Relaxed structures from a DFT study of Zr on Cl's site in free-standing monolayer ZrNCl (β)

They can include metastable forms and reference structures, such as a clean host or a free molecule. Learned potentials proposed many of the starting structures, and made any amorphous part.

A slab (Cl53N54Zr55, net moment 3 μB), relaxed in r2SCAN+rVV10:
162
Lattice="16.2167 9.3627 0 -16.2167 9.3627 0 0 0 22" pbc="T T F"
Cl -0.014 2.073 7.674
Cl 3.602 2.088 7.674
Cl -9.012 5.207 7.668
Cl -5.395 5.19 7.677
Cl -1.8 5.162 7.698
Cl 1.807 5.197 7.674
Cl 5.427 5.215 7.674
Cl 9.038 5.227 7.69
Cl -14.448 8.345 7.698
Cl -10.82 8.333 7.666
Cl -7.204 8.327 7.666
Cl -3.596 8.306 7.673
Cl 0.005 8.31 7.666
Cl 3.621 8.324 7.67
Cl 7.243 8.335 7.69
Cl 10.854 8.347 7.716
Cl 14.408 8.341 7.698
Cl -1.799 11.439 7.668
Cl 1.807 11.444 7.666
Cl 5.416 11.448 7.669
Cl 9.031 11.442 7.689
Cl 12.625 11.429 7.698
Cl -9 11.458 7.67
Cl -5.397 11.451 7.669
Cl -3.594 14.584 7.689
Cl -0.005 14.58 7.677
Cl 3.593 14.58 7.673
Zr -1.8 1.042 9.481
Zr 1.811 1.057 9.485
Zr -7.217 4.178 9.473
Zr -3.609 4.159 9.504
Zr 0.018 4.162 9.484
Zr 3.626 4.175 9.476
Zr 7.221 4.175 9.484
Zr -12.614 7.293 9.484
Zr -9.016 7.296 9.471
Zr -5.405 7.28 9.475
Zr -1.793 7.277 9.484
Zr 1.814 7.286 9.474
Zr 5.424 7.288 9.484
Zr 9.034 7.297 9.509
Zr -10.802 10.412 9.474
Zr -7.199 10.411 9.472
Zr -3.601 10.397 9.474
Zr 0.008 10.39 9.472
Zr 3.614 10.408 9.472
Zr 7.212 10.413 9.487
Zr 10.816 10.417 9.518
Zr -5.395 13.523 9.487
Zr -1.793 13.508 9.473
Zr 1.8 13.526 9.475
Zr 5.401 13.53 9.474
Zr -3.59 16.643 9.518
Zr -0.005 16.642 9.504
N -5.412 3.128 9.943
N 1.816 3.13 9.928
N -10.817 6.247 9.927
N -3.596 6.234 9.936
N 0.012 6.234 9.931
N -7.217 6.257 9.922
N 3.615 6.253 9.927
N 7.236 6.259 9.942
N -12.614 9.377 9.931
N -9.001 9.377 9.922
N -5.402 9.358 9.922
N -1.801 9.355 9.927
N 1.818 9.364 9.922
N 5.416 9.364 9.931
N -10.796 12.488 9.926
N -7.202 12.493 9.931
N -3.594 12.48 9.929
N 0.008 12.468 9.922
N 3.601 12.491 9.922
N 7.209 12.495 9.929
N -1.799 15.596 9.943
N 1.799 15.616 9.936
N -0.041 0.033 9.964
N -1.794 3.07 9.963
N 9.024 9.385 9.959
N 12.655 9.387 9.997
N -5.379 15.607 9.959
N -7.232 4.18 11.643
N 3.613 4.167 11.643
N -9.01 7.292 11.64
N -5.405 7.293 11.641
N 1.823 7.283 11.646
N -10.8 10.421 11.646
N -7.207 10.405 11.641
N -3.592 10.39 11.643
N 0.008 10.398 11.64
N 3.605 10.403 11.641
N -1.798 13.494 11.643
N 1.811 13.52 11.641
N 5.399 13.541 11.643
N -3.604 4.157 11.679
N 0.032 4.19 11.655
N -12.625 7.289 11.655
N -1.802 7.269 11.655
N 5.418 7.295 11.651
N 9.024 7.291 11.675
N -14.374 10.417 11.655
N 7.215 10.411 11.655
N 10.814 10.451 11.706
N -8.992 13.529 11.651
N -5.396 13.527 11.655
N -3.561 16.624 11.706
N -0.004 16.647 11.679
Zr 1.816 3.13 12.092
Zr 5.416 3.137 12.095
Zr -5.443 3.175 12.097
Zr -1.752 3.197 12.092
Zr 3.623 6.244 12.095
Zr 7.215 6.247 12.104
Zr -10.813 6.255 12.093
Zr -7.215 6.262 12.089
Zr -3.613 6.25 12.1
Zr 0.023 6.267 12.097
Zr 12.537 9.319 12.115
Zr -16.126 9.368 12.092
Zr -12.58 9.371 12.097
Zr -9.005 9.371 12.091
Zr -5.404 9.368 12.09
Zr -1.792 9.355 12.093
Zr 1.811 9.363 12.091
Zr 5.407 9.372 12.098
Zr 9.002 9.376 12.121
N 14.36 10.372 12.071
Zr -7.199 12.481 12.098
Zr -3.603 12.463 12.096
Zr 0.013 12.467 12.089
Zr 3.609 12.483 12.09
Zr 7.19 12.496 12.096
Zr -1.774 15.545 12.097
Zr -5.398 15.592 12.121
Zr 1.804 15.593 12.1
Cl 3.592 2.089 13.918
Cl -9.018 5.217 13.902
Cl -5.431 5.239 13.915
Cl -1.769 5.183 13.94
Cl 1.803 5.188 13.918
Cl 5.413 5.206 13.912
Cl -10.806 8.332 13.911
Cl -7.208 8.331 13.9
Cl -3.6 8.316 13.906
Cl 0.01 8.323 13.911
Cl 3.61 8.325 13.905
Cl 7.212 8.334 13.918
Cl -14.415 8.361 13.94
Cl -9.004 11.449 13.905
Cl -5.399 11.435 13.908
Cl -1.793 11.428 13.902
Cl 1.809 11.439 13.9
Cl 5.401 11.454 13.908
Cl 8.987 11.475 13.919
Cl -3.588 14.53 13.919
Cl 0.019 14.524 13.915
Cl -7.195 14.563 13.918
Cl 3.6 14.572 13.906
Cl 10.829 8.333 13.963
Zr -1.589 1.164 14.334
Cl -3.804 2.304 14.316
Cl -1.708 17.401 14.316

A slab (Cl53N54Zr55, net moment 1 μB), relaxed in r2SCAN+rVV10:
162
Lattice="16.2167 9.3627 0 -16.2167 9.3627 0 0 0 22" pbc="T T F"
Cl -0.016 2.072 7.693
Cl 3.607 2.085 7.689
Cl -5.402 5.186 7.703
Cl -1.807 5.172 7.712
Cl 1.807 5.203 7.689
Cl 5.42 5.211 7.7
Cl 9.029 5.22 7.712
Cl -10.814 8.323 7.69
Cl -7.206 8.322 7.691
Cl -3.603 8.309 7.695
Cl -0.001 8.32 7.69
Cl 3.616 8.325 7.693
Cl 7.233 8.331 7.712
Cl 10.845 8.342 7.745
Cl 14.397 8.341 7.728
Cl -5.403 11.447 7.698
Cl -1.806 11.439 7.694
Cl 1.801 11.446 7.691
Cl 5.41 11.444 7.698
Cl 9.022 11.437 7.714
Cl 12.62 11.419 7.728
Cl -9.001 11.453 7.692
Cl -3.603 14.579 7.714
Cl -0.012 14.576 7.704
Cl 3.591 14.573 7.696
Cl 7.201 14.564 7.693
Cl 1.773 17.696 7.712
Zr 1.819 1.052 9.493
Zr -3.609 4.153 9.521
Zr 0.018 4.171 9.493
Zr 3.613 4.167 9.501
Zr 7.217 4.168 9.508
Zr -12.621 7.286 9.504
Zr -9.015 7.287 9.496
Zr -5.409 7.281 9.499
Zr -1.803 7.275 9.504
Zr 1.813 7.287 9.493
Zr 5.416 7.288 9.508
Zr 9.019 7.288 9.531
Zr -10.802 10.411 9.493
Zr -7.205 10.406 9.498
Zr -3.603 10.394 9.501
Zr 0.001 10.396 9.496
Zr 3.606 10.405 9.498
Zr 7.211 10.406 9.513
Zr 10.813 10.413 9.547
Zr 14.407 10.4 9.527
Zr -5.401 13.527 9.514
Zr -1.806 13.506 9.5
Zr 1.799 13.522 9.499
Zr 5.397 13.53 9.501
Zr 8.991 13.531 9.499
Zr -3.595 16.642 9.547
Zr -0.011 16.645 9.522
N 1.801 3.12 9.944
N -7.212 6.246 9.948
N 0.008 6.256 9.945
N -12.597 9.364 9.945
N -9.008 9.365 9.947
N 1.804 9.363 9.947
N 0.001 12.479 9.949
N -0.032 0.046 9.967
N -5.418 3.132 9.967
N -1.778 3.073 9.967
N 5.413 3.13 9.95
N -3.61 6.228 9.957
N 3.615 6.245 9.95
N 7.217 6.247 9.966
N -10.821 6.251 9.953
N 10.824 6.251 9.985
N -5.407 9.362 9.95
N -1.799 9.35 9.953
N 5.41 9.369 9.957
N 9.024 9.371 9.985
N 12.633 9.374 10.035
N -7.2 12.486 9.958
N -3.609 12.472 9.957
N 3.603 12.484 9.95
N 7.195 12.485 9.957
N -1.799 15.59 9.967
N 1.786 15.606 9.957
N -7.225 4.177 11.669
N -3.628 4.165 11.693
N 0.032 4.193 11.659
N 3.611 4.166 11.667
N 7.208 4.166 11.675
N -12.623 7.29 11.678
N -9.021 7.291 11.665
N -5.411 7.278 11.666
N -1.8 7.27 11.678
N 1.811 7.29 11.666
N 5.409 7.281 11.675
N 9.02 7.289 11.698
N -14.371 10.417 11.659
N -10.8 10.407 11.666
N -7.202 10.405 11.667
N -3.606 10.393 11.67
N 0.001 10.389 11.665
N 3.608 10.407 11.667
N 7.2 10.411 11.682
N 10.806 10.422 11.727
N -5.403 13.514 11.682
N -1.796 13.501 11.669
N 1.796 13.522 11.667
N 5.395 13.528 11.67
N -3.59 16.632 11.727
N -0.01 16.623 11.694
Zr 1.8 3.12 12.119
Zr 5.406 3.128 12.118
Zr -5.441 3.156 12.12
Zr -1.756 3.213 12.096
Zr -10.818 6.246 12.119
Zr -3.616 6.247 12.122
Zr 3.609 6.239 12.119
Zr 7.21 6.244 12.13
Zr -7.223 6.256 12.116
Zr 0.021 6.264 12.112
Zr -16.113 9.358 12.096
Zr -12.584 9.37 12.112
Zr -9.004 9.369 12.117
Zr -5.408 9.359 12.118
Zr -1.802 9.355 12.119
Zr 1.809 9.365 12.117
Zr 5.402 9.363 12.124
Zr 8.992 9.371 12.147
N 14.393 10.391 12.066
Zr -7.21 12.481 12.125
Zr -3.604 12.466 12.124
Zr 0.005 12.464 12.116
Zr 3.599 12.484 12.118
Zr 7.192 12.493 12.124
Zr -5.407 15.586 12.147
Zr -1.79 15.557 12.12
Zr 1.799 15.592 12.122
Zr 12.558 9.332 12.16
Cl 3.588 2.081 13.941
Cl -9.021 5.213 13.93
Cl -5.425 5.219 13.938
Cl 1.794 5.188 13.941
Cl 5.404 5.201 13.933
Cl -10.812 8.328 13.93
Cl -7.212 8.324 13.928
Cl -3.604 8.311 13.933
Cl 0.004 8.319 13.93
Cl 3.602 8.322 13.931
Cl 7.201 8.328 13.945
Cl -9.011 11.443 13.931
Cl -5.405 11.431 13.931
Cl -1.799 11.428 13.93
Cl 1.801 11.44 13.928
Cl 5.395 11.451 13.931
Cl 8.987 11.467 13.948
Cl -3.595 14.533 13.948
Cl 0.005 14.539 13.938
Cl -7.207 14.557 13.945
Cl 3.593 14.571 13.933
Cl -1.775 5.159 13.968
Cl 10.805 8.32 13.979
Cl -14.438 8.368 13.968
Zr -1.416 1.262 14.311
Cl 12.442 11.537 14.264
Cl -1.806 17.49 14.267

A slab (Cl53N54Zr55, charge +1, net moment 2 μB), relaxed in r2SCAN+rVV10:
162
Lattice="16.2167 9.3627 0 -16.2167 9.3627 0 0 0 22" pbc="T T F"
Cl -0.015 2.072 7.664
Cl 3.604 2.084 7.672
Cl -5.401 5.183 7.689
Cl -1.808 5.164 7.699
Cl 1.804 5.201 7.672
Cl 5.423 5.212 7.68
Cl 9.035 5.224 7.696
Cl -10.818 8.324 7.673
Cl -7.205 8.32 7.676
Cl -3.602 8.302 7.683
Cl -0.003 8.317 7.673
Cl 3.616 8.327 7.675
Cl 7.239 8.334 7.696
Cl 10.855 8.348 7.731
Cl 14.398 8.335 7.7
Cl -5.4 11.446 7.682
Cl -1.806 11.437 7.679
Cl 1.8 11.447 7.676
Cl 5.41 11.448 7.682
Cl 9.026 11.437 7.701
Cl 12.616 11.423 7.699
Cl -9 11.453 7.676
Cl -3.601 14.583 7.701
Cl -0.014 14.578 7.689
Cl 3.587 14.576 7.683
Cl 7.2 14.565 7.679
Cl 1.765 17.7 7.699
Zr 1.815 1.054 9.466
Zr -3.611 4.15 9.499
Zr -7.224 4.169 9.474
Zr 0.018 4.166 9.466
Zr 3.618 4.17 9.469
Zr 7.218 4.169 9.478
Zr -12.622 7.288 9.479
Zr -9.018 7.289 9.47
Zr -5.409 7.277 9.474
Zr -1.802 7.273 9.479
Zr 1.812 7.287 9.465
Zr 5.417 7.288 9.478
Zr 9.024 7.291 9.504
Zr -10.802 10.41 9.465
Zr -7.203 10.405 9.471
Zr -3.604 10.392 9.475
Zr 0.001 10.393 9.47
Zr 3.607 10.407 9.471
Zr 7.211 10.408 9.486
Zr 10.819 10.412 9.523
Zr 14.413 10.402 9.456
Zr -5.399 13.525 9.487
Zr -1.803 13.507 9.474
Zr 1.795 13.524 9.475
Zr 5.396 13.53 9.475
Zr -3.592 16.648 9.523
Zr -0.014 16.645 9.499
N 1.805 3.123 9.92
N 5.415 3.126 9.927
N -10.824 6.25 9.934
N -7.216 6.247 9.93
N -3.606 6.222 9.941
N 0.008 6.244 9.925
N 3.613 6.248 9.927
N 7.224 6.252 9.944
N -1.802 9.348 9.934
N -12.607 9.369 9.925
N -9.006 9.368 9.926
N -5.405 9.356 9.931
N 1.807 9.364 9.926
N 5.412 9.367 9.936
N -7.201 12.487 9.936
N -3.604 12.474 9.938
N -0.001 12.474 9.93
N 3.597 12.488 9.931
N 7.199 12.489 9.938
N 1.784 15.613 9.941
N -0.044 0.043 9.956
N -1.787 3.062 9.956
N 9.027 9.377 9.966
N 12.66 9.39 10.021
N 10.8 12.488 9.952
N -5.385 15.614 9.966
N -1.804 15.594 9.952
N -7.227 4.174 11.646
N 0.032 4.191 11.632
N 3.609 4.165 11.636
N 7.213 4.165 11.647
N -9.019 7.289 11.639
N -5.408 7.278 11.643
N 1.813 7.286 11.639
N 5.411 7.285 11.647
N -14.373 10.416 11.632
N -10.803 10.411 11.639
N -7.205 10.403 11.64
N -3.602 10.389 11.645
N 0.001 10.392 11.64
N 3.605 10.406 11.64
N -1.801 13.501 11.646
N 1.797 13.524 11.643
N 5.394 13.533 11.645
N -3.614 4.151 11.675
N -12.63 7.291 11.654
N -1.803 7.263 11.654
N 9.019 7.288 11.671
N 7.207 10.409 11.655
N 10.814 10.43 11.705
N -5.401 13.521 11.655
N -3.58 16.635 11.706
N -0.015 16.642 11.675
Zr 1.805 3.123 12.095
Zr 5.408 3.131 12.096
Zr -5.443 3.159 12.106
Zr -1.746 3.201 12.086
Zr -10.82 6.25 12.1
Zr -3.616 6.242 12.107
Zr 3.613 6.24 12.096
Zr 7.209 6.243 12.109
Zr -7.222 6.256 12.098
Zr 0.022 6.263 12.093
Zr -16.12 9.372 12.086
Zr -12.584 9.372 12.093
Zr -9.006 9.368 12.096
Zr -5.408 9.36 12.099
Zr -1.8 9.352 12.101
Zr 1.808 9.364 12.096
Zr 5.402 9.365 12.103
Zr 8.995 9.371 12.129
N 14.384 10.386 12.085
Zr -7.208 12.48 12.103
Zr -3.606 12.463 12.106
Zr 0.005 12.464 12.098
Zr 3.6 12.484 12.099
Zr 7.188 12.492 12.105
Zr -5.406 15.589 12.129
Zr -1.788 15.554 12.106
Zr 1.795 15.595 12.107
Zr 12.557 9.331 12.156
Cl 3.587 2.084 13.908
Cl -9.022 5.213 13.9
Cl -5.425 5.218 13.911
Cl -1.771 5.155 13.942
Cl 1.795 5.186 13.908
Cl 5.404 5.201 13.902
Cl -10.813 8.33 13.901
Cl -7.212 8.325 13.897
Cl -3.603 8.308 13.903
Cl 0.005 8.317 13.901
Cl 3.603 8.321 13.898
Cl 7.202 8.328 13.912
Cl -14.44 8.373 13.942
Cl -9.011 11.444 13.898
Cl -5.405 11.432 13.902
Cl -1.799 11.427 13.9
Cl 1.801 11.439 13.897
Cl 5.395 11.451 13.902
Cl 8.985 11.466 13.917
Cl -3.597 14.532 13.917
Cl 0.004 14.54 13.912
Cl -7.206 14.557 13.912
Cl 3.592 14.573 13.903
Cl 10.8 8.317 13.954
Zr -1.442 1.249 14.336
Cl 12.424 11.534 14.259
Cl -1.819 17.477 14.259

A slab (Cl53N54Zr55, charge +1, net moment 2 μB), relaxed in r2SCAN+rVV10:
162
Lattice="16.2167 9.3627 0 -16.2167 9.3627 0 0 0 22" pbc="T T F"
Cl -3.593 2.083 7.548
Cl -5.426 5.209 7.539
Cl -1.803 5.209 7.532
Cl -3.618 8.347 7.534
Cl 0.013 8.334 7.549
Cl 8.998 11.447 7.547
Cl 0.02 2.073 7.552
Cl 1.815 5.193 7.578
Cl 5.397 5.183 7.575
Cl 9.014 5.205 7.562
Cl -14.395 8.341 7.603
Cl -10.858 8.347 7.611
Cl -7.239 8.342 7.56
Cl 3.599 8.304 7.571
Cl 7.207 8.319 7.553
Cl 10.823 8.324 7.551
Cl -12.619 11.432 7.596
Cl 1.807 11.417 7.582
Cl 5.39 11.442 7.566
Cl -9.045 11.454 7.592
Cl -5.415 11.466 7.557
Cl -1.791 11.463 7.559
Cl -3.58 14.584 7.567
Cl 0.022 14.574 7.584
Cl 3.593 14.571 7.591
Cl 7.174 14.58 7.567
Cl -1.756 17.699 7.586
Zr -7.219 4.169 9.343
Zr -3.622 4.173 9.331
Zr -0.024 4.183 9.33
Zr -5.427 7.295 9.336
Zr -1.837 7.314 9.312
Zr 5.434 7.289 9.344
Zr 9.028 7.29 9.35
Zr -3.612 10.427 9.341
Zr 7.208 10.412 9.348
Zr 10.809 10.408 9.34
Zr -1.805 1.052 9.35
Zr 3.601 4.156 9.39
Zr 7.21 4.169 9.369
Zr -12.621 7.286 9.416
Zr -9.026 7.288 9.372
Zr 1.803 7.265 9.37
Zr -14.407 10.403 9.377
Zr -10.822 10.41 9.413
Zr -7.214 10.415 9.36
Zr 0.003 10.392 9.364
Zr 3.602 10.385 9.373
Zr -5.4 13.538 9.357
Zr -1.789 13.53 9.364
Zr 1.805 13.508 9.373
Zr 5.395 13.521 9.369
Zr 0.021 16.649 9.398
Zr -3.586 16.652 9.363
N 0.046 0.042 9.848
N -5.414 3.125 9.791
N -1.795 3.134 9.792
N 1.776 3.092 9.811
N -7.223 6.249 9.803
N 3.629 6.237 9.824
N 7.228 6.243 9.812
N -3.623 6.253 9.777
N -0.031 6.278 9.785
N 10.83 6.254 9.816
N 1.803 9.31 9.848
N -9.018 9.373 9.835
N -5.41 9.376 9.801
N -1.812 9.388 9.795
N 5.409 9.365 9.813
N 9.009 9.369 9.803
N 12.614 9.37 9.804
N -7.208 12.498 9.821
N -3.598 12.503 9.812
N 0.004 12.468 9.826
N 3.601 12.463 9.832
N 7.201 12.489 9.81
N -1.779 15.616 9.831
N 1.809 15.592 9.848
N 5.387 15.606 9.844
N 5.381 3.137 9.86
N -12.648 9.386 9.909
N -7.211 4.164 11.512
N -3.613 4.172 11.493
N -0.039 4.249 11.517
N 7.211 4.169 11.54
N -9.01 7.28 11.534
N -5.419 7.294 11.505
N -1.86 7.319 11.485
N 5.448 7.3 11.515
N 9.025 7.291 11.521
N -7.204 10.413 11.526
N -3.61 10.419 11.513
N 0.008 10.383 11.534
N 3.595 10.374 11.543
N 7.214 10.408 11.519
N 10.807 10.416 11.513
N 14.369 10.425 11.514
N -5.398 13.539 11.527
N -1.793 13.525 11.533
N 1.804 13.5 11.544
N 5.4 13.514 11.538
N -3.582 16.655 11.537
N 3.565 4.182 11.625
N 1.802 7.188 11.599
N -10.79 10.426 11.576
N 0.022 16.648 11.572
N 3.587 16.628 11.596
Zr 1.715 3.198 11.933
Zr -0.096 6.298 11.919
Zr 3.677 6.27 11.949
N -14.365 10.399 11.924
Zr -5.407 3.135 11.961
Zr -1.808 3.133 11.953
Zr 5.427 3.151 12.014
Zr -7.209 6.243 11.972
Zr -3.637 6.247 11.952
Zr 7.241 6.255 11.983
Zr 10.827 6.255 11.984
Zr 1.798 9.332 12.008
Zr -8.988 9.363 11.998
Zr -5.405 9.371 11.971
Zr -1.824 9.383 11.97
Zr 5.424 9.374 11.984
Zr 9.015 9.373 11.974
Zr 12.589 9.375 11.972
Zr 16.131 9.39 11.986
Zr -7.191 12.492 11.986
Zr -3.602 12.495 11.981
Zr -0.002 12.466 11.99
Zr 3.606 12.461 11.998
Zr 7.213 12.485 11.98
Zr -1.787 15.602 11.996
Zr 1.793 15.563 12.003
Zr 5.412 15.586 12.008
Zr -12.545 9.329 12.062
Cl -3.58 2.104 13.781
Cl -5.403 5.207 13.766
Cl -1.812 5.216 13.761
Cl 5.397 5.218 13.807
Cl 9.021 5.217 13.783
Cl -10.749 8.265 13.822
Cl -7.192 8.325 13.78
Cl -3.613 8.326 13.765
Cl -0.021 8.284 13.785
Cl 3.607 8.276 13.794
Cl 7.219 8.328 13.781
Cl 10.815 8.338 13.783
Cl 14.433 8.385 13.822
Cl -1.805 11.437 13.781
Cl 1.798 11.41 13.794
Cl 5.412 11.427 13.788
Cl -8.963 11.463 13.797
Cl -5.396 11.452 13.779
Cl 9.019 11.45 13.772
Cl 0.001 14.549 13.807
Cl 3.602 14.529 13.807
Cl -3.593 14.577 13.788
Cl 7.22 14.55 13.785
Cl -12.27 11.238 14.101
Cl 1.862 17.592 14.13
Zr 1.437 1.436 14.18
Cl 1.419 3.999 14.468

A slab (Cl53N54Zr55, charge +1), relaxed in r2SCAN+rVV10:
162
Lattice="16.2167 9.3627 0 -16.2167 9.3627 0 0 0 22" pbc="T T F"
Cl -3.598 2.082 7.534
Cl 0.012 2.069 7.544
Cl -5.428 5.207 7.524
Cl -1.807 5.206 7.519
Cl 5.401 5.187 7.55
Cl 9.016 5.204 7.538
Cl -7.238 8.336 7.541
Cl -3.619 8.34 7.518
Cl 0.011 8.327 7.534
Cl 3.6 8.305 7.55
Cl 7.211 8.323 7.531
Cl 10.825 8.326 7.533
Cl 5.392 11.441 7.547
Cl 8.999 11.448 7.531
Cl -5.414 11.458 7.536
Cl -1.793 11.453 7.539
Cl -3.583 14.577 7.543
Cl 7.175 14.576 7.549
Cl 1.813 5.199 7.558
Cl -14.396 8.341 7.594
Cl -10.853 8.34 7.586
Cl -12.618 11.428 7.584
Cl 1.806 11.41 7.562
Cl -9.038 11.452 7.566
Cl 0.019 14.566 7.561
Cl 3.593 14.563 7.567
Cl -1.76 17.694 7.565
Zr -1.802 1.048 9.338
Zr -7.219 4.167 9.327
Zr -3.62 4.168 9.317
Zr -0.022 4.174 9.319
Zr 7.214 4.17 9.342
Zr -5.429 7.291 9.32
Zr -1.838 7.306 9.297
Zr 5.437 7.29 9.32
Zr 9.03 7.29 9.328
Zr -7.214 10.412 9.339
Zr -3.613 10.42 9.322
Zr 0.002 10.384 9.345
Zr 7.211 10.412 9.329
Zr 10.812 10.408 9.325
Zr -5.399 13.535 9.333
Zr -1.791 13.523 9.34
Zr 1.803 13.5 9.35
Zr 5.394 13.518 9.349
Zr -3.586 16.65 9.341
Zr 1.809 1.044 9.398
Zr 3.598 4.154 9.363
Zr -9.028 7.285 9.352
Zr 1.803 7.259 9.351
Zr -10.816 10.413 9.384
Zr 3.602 10.38 9.353
Zr 0.018 16.644 9.371
Zr 3.592 16.641 9.388
N 0.032 0.043 9.83
N -5.416 3.125 9.778
N -1.797 3.129 9.782
N 1.768 3.092 9.779
N 5.389 3.144 9.832
N -7.226 6.247 9.788
N -3.627 6.247 9.765
N 3.635 6.238 9.801
N 7.231 6.245 9.789
N -0.031 6.275 9.772
N 10.829 6.251 9.793
N 1.802 9.303 9.829
N -9.018 9.369 9.813
N -5.412 9.372 9.784
N -1.812 9.38 9.779
N 5.411 9.366 9.792
N 9.012 9.369 9.786
N 12.615 9.367 9.791
N -7.206 12.494 9.797
N -3.599 12.496 9.79
N 0.002 12.461 9.804
N 3.601 12.457 9.812
N 7.199 12.488 9.794
N -1.782 15.607 9.806
N 1.805 15.581 9.822
N 5.384 15.603 9.824
N -12.623 9.375 9.883
N -1.829 1.058 11.508
N -7.212 4.164 11.497
N -3.615 4.168 11.483
N -0.043 4.234 11.511
N 7.216 4.173 11.515
N -9.018 7.28 11.516
N -5.423 7.29 11.49
N -1.859 7.312 11.471
N 5.455 7.3 11.492
N 9.029 7.292 11.5
N -7.205 10.412 11.507
N -3.612 10.414 11.494
N 0.007 10.375 11.516
N 3.595 10.37 11.523
N 7.215 10.408 11.501
N 10.812 10.414 11.499
N -5.397 13.534 11.504
N -1.793 13.518 11.51
N 1.8 13.493 11.521
N 5.397 13.511 11.52
N 0.017 16.621 11.54
N -3.585 16.652 11.514
N 3.592 4.19 11.597
N 1.804 7.181 11.581
N -10.793 10.424 11.55
N 3.584 16.627 11.572
Zr -5.409 3.131 11.948
Zr -1.811 3.125 11.944
Zr 1.743 3.219 11.935
Zr -3.638 6.243 11.939
Zr -0.094 6.286 11.904
Zr 3.684 6.274 11.926
N -14.385 10.407 11.886
Zr 5.436 3.152 11.986
Zr -7.215 6.242 11.956
Zr 7.246 6.256 11.961
Zr 10.828 6.251 11.962
Zr -12.554 9.326 12.004
Zr 1.798 9.327 11.988
Zr -8.992 9.363 11.977
Zr -5.408 9.368 11.953
Zr -1.825 9.376 11.953
Zr 5.426 9.373 11.964
Zr 9.018 9.372 11.956
Zr 12.599 9.371 11.957
Zr 16.151 9.361 11.972
Zr -7.191 12.491 11.964
Zr -3.603 12.49 11.96
Zr -0.003 12.459 11.97
Zr 3.603 12.457 11.977
Zr 7.211 12.484 11.963
Zr -1.792 15.593 11.973
Zr 1.789 15.558 11.976
Zr 5.407 15.584 11.988
Cl -1.82 5.215 13.749
Cl -3.616 8.325 13.749
Cl -3.581 2.098 13.769
Cl -5.409 5.206 13.751
Cl 5.406 5.219 13.788
Cl 9.024 5.214 13.762
Cl -10.777 8.277 13.795
Cl -7.2 8.325 13.762
Cl -0.018 8.277 13.767
Cl 3.611 8.275 13.774
Cl 7.222 8.327 13.761
Cl 10.817 8.334 13.762
Cl 14.42 8.359 13.798
Cl -5.398 11.45 13.758
Cl -1.806 11.432 13.761
Cl 1.798 11.406 13.774
Cl 5.41 11.426 13.768
Cl 9.017 11.448 13.756
Cl -8.973 11.463 13.776
Cl 0.001 14.542 13.786
Cl 3.592 14.537 13.788
Cl -3.595 14.568 13.766
Cl 7.213 14.552 13.768
Cl -12.317 11.248 14.057
Cl 1.764 17.666 14.091
Zr 1.398 1.512 14.163
Cl 1.381 4.006 14.482
